Relaxed surfaces of InGa2Te3 (C2/m)

Miller indices refer to the conventional cell with roughly a = 19.8 Å, b = 4.2 Å, c = 11.7 Å, beta = 111.7°. A slab's termination, or an adsorbate's site, needn't be the most stable one. Unless it was free, the lattice is the bulk crystal's, which may come from another functional.

A (20-1) slab (8 Ga, 4 In and 12 Te atoms), relaxed in r2SCAN+rVV10:
24
Lattice="4.1519 0 0 2.076 11.9917 0 0 0 27.8258" pbc="T T F"
Te 4.152 9.808 7.17
Te 4.152 1.798 8.11
Te 2.076 6.185 8.142
Ga 2.076 8.813 8.542
In 2.076 0.044 8.926
Ga 4.152 5.633 9.772
Ga 4.152 3.271 10.346
In 2.076 8.877 11.14
Ga 2.076 0.077 11.527
Te 2.076 2.694 11.97
Te 4.152 7.142 11.987
Te 2.076 11.084 12.896
Te 2.076 5.377 14.929
Te 4.152 9.318 15.839
Te 4.152 1.775 15.856
Ga 4.152 4.392 16.299
In 2.076 7.584 16.685
Ga 2.076 1.198 17.48
Ga 4.152 10.828 18.054
In 4.152 4.425 18.9
Ga 2.076 7.648 19.284
Te 2.076 2.671 19.716
Te 2.076 10.276 19.683
Te 4.152 6.653 20.656
